Relaxed surfaces of BiTi6S13Cl (R3)

Miller indices refer to the conventional cell with roughly a = 9.2 Å, c = 18.4 Å. A slab's termination, or an adsorbate's site, needn't be the most stable one. Unless it was free, the lattice is the bulk crystal's, which may come from another functional.

A (0001) slab (2 Bi, 2 Cl, 26 S and 12 Ti atoms), relaxed in r2SCAN+rVV10 with the first 14 atoms held:
42
Lattice="9.3114 0 0 -4.6557 8.0639 0 0 0 23.9282" pbc="T T F"
S 2.291 0.485 10.246
S 7.746 1.742 10.246
Cl 4.656 2.688 10.156
S 1.282 3.784 10.16
S -2.02 5.061 10.16
S 3.93 5.837 10.246
S 0.737 7.282 10.16
S 1.987 0.352 13.746
S 8.013 1.545 13.746
S 1.486 3.715 13.682
S -2.182 4.92 13.682
S 3.967 6.167 13.746
S 0.696 7.494 13.682
S 4.656 2.688 13.755
S 0.698 2.117 7.349
S -3.171 6.401 7.349
S 2.473 7.61 7.349
S 3.965 0.787 7.41
S 6.647 3.04 7.41
S 3.355 4.236 7.41
S 0 5.376 7.427
Ti 6.038 1.084 8.669
Ti 2.575 2.293 8.669
Ti 5.354 4.687 8.669
Ti -0.708 3.529 8.825
Ti 1.953 5.687 8.825
Ti -1.246 6.912 8.825
Bi 0 0 8.949
Ti 0.701 2 15.002
Ti -3.274 6.457 15.002
Ti 2.574 7.671 15.002
Ti 3.948 0.84 15.152
Ti 6.61 2.999 15.152
Ti 3.409 4.225 15.152
Bi 0 5.376 15.289
Cl 0 0 16.488
S 5.937 1.094 16.493
S 2.635 2.375 16.493
S 5.395 4.595 16.493
S -0.724 3.151 16.58
S 2.289 5.861 16.58
S -1.564 7.116 16.58
